Relaxed surfaces of GeTi9O20 (I-4)

Miller indices refer to the conventional cell with roughly a = 8.4 Å, c = 9.6 Å. A slab's termination, or an adsorbate's site, needn't be the most stable one. Unless it was free, the lattice is the bulk crystal's, which may come from another functional.

A (121) slab with NH3 added as an adsorbate (3 Ge, 3 H, 1 N, 60 O and 27 Ti atoms), relaxed in r2SCAN+U with the first 30 atoms held:
94
Lattice="7.6532 0 0 -1.3679 12.7004 0 0 0 24.1233" pbc="T T F"
O 3.154 7.745 6.137
O 2.4 0.189 6.181
O 5.259 2.669 6.156
O 0.332 5.174 6.184
O 5.917 10.283 6.161
O 1.129 9.979 6.731
O 3.194 4.848 6.777
O 5.988 7.419 6.772
O 3.931 12.507 6.777
O 0.455 2.31 6.855
Ti 4.245 6.529 6.94
Ti -0.621 9.092 6.94
Ti 2.126 11.668 6.916
Ti 6.324 1.449 6.952
Ti 1.444 4.019 6.968
O 0.698 7.648 7.549
O 0.03 0.012 7.592
O 2.778 2.504 7.602
Ti 4.422 3.499 7.622
O 5.546 5.092 7.57
Ti 2.37 8.628 7.581
O 3.469 10.198 7.577
Ti 5.152 11.156 7.635
Ge 1.62 1.02 7.665
Ti -0.46 6.097 7.668
O 5.696 2.119 8.49
O 0.842 4.728 8.517
O 3.635 7.217 8.468
O 6.424 9.752 8.489
O 1.485 12.332 8.484
O 1.395 1.268 9.534
O 4.216 3.765 9.601
O -0.669 6.34 9.621
O 2.166 8.854 9.602
O 4.907 11.371 9.656
Ti 5.414 2.42 10.44
Ti 0.571 5.009 10.443
Ti 3.349 7.552 10.439
Ti 6.066 10.13 10.45
Ti 1.304 12.54 10.4
O 7.092 3.435 10.499
O 2.259 5.978 10.539
O 5.061 8.456 10.548
O 0.117 11.009 10.542
O 4.266 0.895 10.558
O 6.679 1.068 11.081
Ti 0.693 2.058 11.064
O 1.824 3.619 11.088
Ti 3.545 4.593 11.12
O 4.671 6.14 11.075
Ge 6.277 7.126 11.146
O -0.244 8.609 11.064
Ti 1.359 9.574 11.138
O 2.503 11.22 11.097
Ti 4.161 12.219 11.358
O 1.863 0.697 11.925
O 4.73 3.281 11.978
O -0.223 5.863 11.967
O 2.621 8.333 11.996
O 5.37 10.884 12.057
O 5.975 7.469 13.015
O 0.424 2.324 13.092
O 3.216 4.876 13.08
O 1.061 9.902 13.089
O 3.885 12.572 13.192
Ti 1.723 0.874 13.824
O 3.436 1.871 13.943
Ti 4.474 3.499 13.977
O 6.173 4.444 14.018
Ti -0.399 6.088 13.999
Ti 2.348 8.618 14.041
O 1.251 7.023 14.051
O 3.99 9.589 14.072
Ti 5.065 11.216 14.106
O -0.852 12.158 14.078
Ti 5.333 8.159 14.535
Ti -0.221 3.06 14.566
Ti 2.594 5.571 14.594
Ti 0.441 10.638 14.588
O 1.533 12.262 14.632
O 5.753 2.165 14.822
O 0.835 4.703 14.809
O 3.61 7.236 14.796
O 6.351 9.8 14.836
Ge 4.518 0.624 14.929
O 3.672 4.35 15.427
O 6.418 6.943 15.384
O 1.081 1.893 15.477
O 1.542 9.484 15.464
O 4.3 12.034 15.51
H 1.872 1.886 16.077
N 3.735 1.217 16.551
H 4.284 1.98 16.936
H 3.788 0.463 17.23

A (121) slab with NH3 added as an adsorbate (3 Ge, 3 H, 1 N, 60 O and 27 Ti atoms), relaxed in r2SCAN+U with the first 30 atoms held:
94
Lattice="7.6532 0 0 -1.3679 12.7004 0 0 0 24.1233" pbc="T T F"
O 3.154 7.745 6.137
O 2.4 0.189 6.181
O 5.259 2.669 6.156
O 0.332 5.174 6.184
O 5.917 10.283 6.161
O 1.129 9.979 6.731
O 3.194 4.848 6.777
O 5.988 7.419 6.772
O 3.931 12.507 6.777
O 0.455 2.31 6.855
Ti 4.245 6.529 6.94
Ti -0.621 9.092 6.94
Ti 2.126 11.668 6.916
Ti 6.324 1.449 6.952
Ti 1.444 4.019 6.968
O 0.698 7.648 7.549
O 0.03 0.012 7.592
O 2.778 2.504 7.602
Ti 4.422 3.499 7.622
O 5.546 5.092 7.57
Ti 2.37 8.628 7.581
O 3.469 10.198 7.577
Ti 5.152 11.156 7.635
Ge 1.62 1.02 7.665
Ti -0.46 6.097 7.668
O 5.696 2.119 8.49
O 0.842 4.728 8.517
O 3.635 7.217 8.468
O 6.424 9.752 8.489
O 1.485 12.332 8.484
O 1.397 1.267 9.528
O 4.22 3.77 9.603
O -0.669 6.344 9.623
O 2.163 8.85 9.602
O 4.909 11.37 9.651
Ti 5.42 2.433 10.443
Ti 0.56 5.004 10.443
Ti 3.346 7.545 10.441
Ti 1.285 12.563 10.42
O 4.271 0.894 10.546
O 7.082 3.443 10.505
O 2.253 5.982 10.544
O 5.063 8.452 10.547
Ti 6.086 10.111 10.457
O 0.115 11.009 10.545
O 6.681 1.065 11.06
Ti 0.707 2.045 11.071
O 1.825 3.62 11.067
Ti 3.535 4.59 11.119
O 4.667 6.138 11.076
Ge 6.274 7.123 11.15
O -0.247 8.617 11.077
Ti 1.373 9.584 11.134
O 2.506 11.218 11.068
Ti 4.166 12.208 11.269
O 1.861 0.716 11.929
O 4.708 3.275 11.988
O -0.234 5.862 11.975
O 2.619 8.338 11.998
O 5.366 10.884 12.045
O 0.416 2.365 13.049
O 5.959 7.475 13.017
O 3.198 4.893 13.082
O 1.086 9.944 13.085
O 3.871 12.557 13.144
Ti 1.632 0.965 13.93
O 3.395 1.887 14.004
Ti 4.464 3.547 13.985
Ti -0.43 6.089 14.006
Ti 2.335 8.625 14.046
O 6.101 4.498 14.062
O 1.231 7.043 14.059
O 3.984 9.604 14.079
Ti 5.077 11.207 14.079
O -0.855 12.152 14.065
Ti 5.324 8.17 14.536
Ti -0.208 3.039 14.568
Ti 2.564 5.588 14.591
Ti 0.452 10.674 14.576
Ge 4.552 0.601 14.724
O 1.52 12.309 14.717
O 5.709 2.16 14.771
O 0.809 4.716 14.788
O 3.595 7.249 14.801
O 6.351 9.815 14.823
O 0.932 1.886 15.416
O 3.625 4.362 15.444
O 6.408 6.97 15.396
O 1.53 9.499 15.464
O 4.296 12.076 15.475
N 3.926 1.186 16.621
H 2.976 1.553 16.561
H 4.533 1.908 16.995
H 3.951 0.381 17.237

A (121) slab with NH3 added as an adsorbate (3 Ge, 3 H, 1 N, 60 O and 27 Ti atoms), relaxed in r2SCAN+U with the first 30 atoms held:
94
Lattice="7.6532 0 0 -1.3679 12.7004 0 0 0 24.1233" pbc="T T F"
O 3.738 4.293 6.137
O 1.654 9.357 6.138
O 0.963 1.751 6.154
O 6.52 6.852 6.205
O 4.387 11.996 6.187
O 5.753 2.042 6.789
O 0.882 4.62 6.768
O 3.68 7.163 6.776
O 6.453 9.726 6.755
O 1.639 12.243 6.783
Ti -0.145 2.935 6.944
Ti 2.639 5.494 6.922
Ti 0.583 10.575 6.925
Ge 4.664 0.472 6.994
Ti 5.423 8.071 6.999
O 3.474 1.783 7.519
O 6.183 4.385 7.546
O -0.73 12.041 7.54
Ti 1.706 0.87 7.628
Ti 4.55 3.456 7.61
Ti -0.329 5.981 7.626
O 1.321 6.94 7.567
Ti 2.45 8.508 7.613
O 4.098 9.499 7.551
Ti 5.203 11.086 7.592
O 0.491 2.283 8.486
O 3.244 4.803 8.46
O 6.03 7.392 8.542
O 1.186 9.906 8.469
O 3.936 12.468 8.497
O 4.743 3.18 9.587
O -0.183 5.796 9.623
O 2.681 8.279 9.593
O 5.44 10.822 9.561
O 1.952 0.655 9.662
Ti 3.58 4.514 10.446
Ge 6.325 7.055 10.437
Ti 1.435 9.543 10.441
Ti 4.226 12.157 10.386
O 6.754 0.997 10.535
Ti 0.79 1.956 10.488
O 1.884 3.547 10.512
O 4.722 6.064 10.494
O -0.189 8.555 10.493
O 2.578 11.144 10.566
O 7.138 3.383 11.043
O 2.305 5.911 11.011
O 5.119 8.38 11.032
O 0.18 10.945 11.036
O 4.348 0.824 11.061
Ti 5.485 2.398 11.12
Ti 0.606 4.935 11.119
Ti 3.396 7.468 11.122
Ti 6.16 10.031 11.102
Ti 1.349 12.506 11.204
O 4.286 3.702 11.985
O -0.603 6.265 11.98
O 2.207 8.76 11.984
O 4.993 11.293 11.958
O 1.468 1.206 12.068
O 0.927 4.635 13.033
O 5.789 2.058 13.058
O 3.691 7.117 13.071
O 6.5 9.666 13.055
O 1.557 12.27 13.124
Ge 1.77 0.866 13.965
O 2.912 2.381 14.034
Ti 4.552 3.365 14.034
Ti -0.341 5.954 13.985
Ti 2.465 8.514 14.022
O 3.558 10.083 14.003
Ti 5.255 11.039 13.972
O -1.215 12.573 14.021
O 5.655 4.97 14.053
O 0.795 7.517 14.072
Ti 6.463 1.332 14.544
Ti 1.566 3.887 14.538
Ti 4.334 6.417 14.57
Ti -0.541 8.965 14.566
O 0.581 2.183 14.703
O 4.053 12.415 14.75
O 3.293 4.744 14.786
O 6.073 7.306 14.783
O 1.194 9.853 14.814
Ti 2.254 11.52 14.774
O 5.408 2.518 15.442
O 0.461 5.019 15.407
O 3.281 7.642 15.444
O 5.985 10.124 15.43
O 2.51 0.06 15.466
H 3.857 10.428 16.722
N 2.956 10.894 16.811
H 2.316 10.25 17.261
H 3.074 11.699 17.416

A (121) slab (3 Ge, 60 O and 27 Ti atoms), relaxed in r2SCAN+U with the first 30 atoms held:
90
Lattice="7.6532 0 0 -1.3679 12.7004 0 0 0 24.1233" pbc="T T F"
O 3.154 7.745 6.137
O 2.4 0.189 6.181
O 5.259 2.669 6.156
O 0.332 5.174 6.184
O 5.917 10.283 6.161
O 1.129 9.979 6.731
O 3.194 4.848 6.777
O 5.988 7.419 6.772
O 3.931 12.507 6.777
O 0.455 2.31 6.855
Ti 4.245 6.529 6.94
Ti -0.621 9.092 6.94
Ti 2.126 11.668 6.916
Ti 6.324 1.449 6.952
Ti 1.444 4.019 6.968
O 0.698 7.648 7.549
O 0.03 0.012 7.592
O 2.778 2.504 7.602
Ti 4.422 3.499 7.622
O 5.546 5.092 7.57
Ti 2.37 8.628 7.581
O 3.469 10.198 7.577
Ti 5.152 11.156 7.635
Ge 1.62 1.02 7.665
Ti -0.46 6.097 7.668
O 5.696 2.119 8.49
O 0.842 4.728 8.517
O 3.635 7.217 8.468
O 6.424 9.752 8.489
O 1.485 12.332 8.484
O 1.4 1.268 9.533
O 4.22 3.774 9.608
O -0.671 6.348 9.626
O 2.157 8.845 9.603
O 4.917 11.36 9.628
Ti 0.554 5.007 10.446
Ti 3.341 7.539 10.441
Ti 1.274 12.577 10.426
O 4.274 0.895 10.529
Ti 5.418 2.451 10.451
O 7.075 3.453 10.519
O 5.062 8.445 10.545
Ti 6.108 10.091 10.466
O 0.116 11.015 10.547
O 2.246 5.984 10.551
O 6.687 1.067 11.032
O 2.51 11.216 11.033
Ti 0.71 2.042 11.085
O 1.818 3.622 11.069
Ti 3.53 4.584 11.132
O 4.659 6.135 11.084
O -0.251 8.626 11.086
Ti 1.388 9.596 11.135
Ge 6.267 7.122 11.154
Ti 4.178 12.203 11.172
O 1.867 0.733 11.944
O 4.687 3.266 12.003
O -0.246 5.865 11.981
O 2.613 8.349 12
O 5.375 10.887 12.026
O 5.944 7.485 13.018
O 3.876 12.549 13.048
O 0.387 2.373 13.063
O 3.17 4.899 13.091
O 1.098 9.992 13.089
Ti 1.588 1.006 13.995
Ti 4.42 3.591 14.035
Ti -0.451 6.108 14.011
Ti 2.327 8.646 14.046
O 3.354 1.916 14.064
O 6.057 4.517 14.089
O 1.201 7.075 14.061
O 3.977 9.635 14.079
Ti 5.079 11.218 14.063
O -0.854 12.171 14.084
Ge 4.557 0.593 14.517
Ti 5.313 8.191 14.536
Ti -0.263 3.056 14.577
Ti 2.525 5.621 14.59
Ti 0.465 10.704 14.593
O 1.541 12.358 14.738
O 5.645 2.148 14.754
O 0.778 4.73 14.765
O 3.578 7.276 14.779
O 6.35 9.838 14.8
O 0.843 1.901 15.43
O 6.389 6.995 15.397
O 4.247 12.142 15.412
O 3.593 4.427 15.458
O 1.523 9.511 15.465
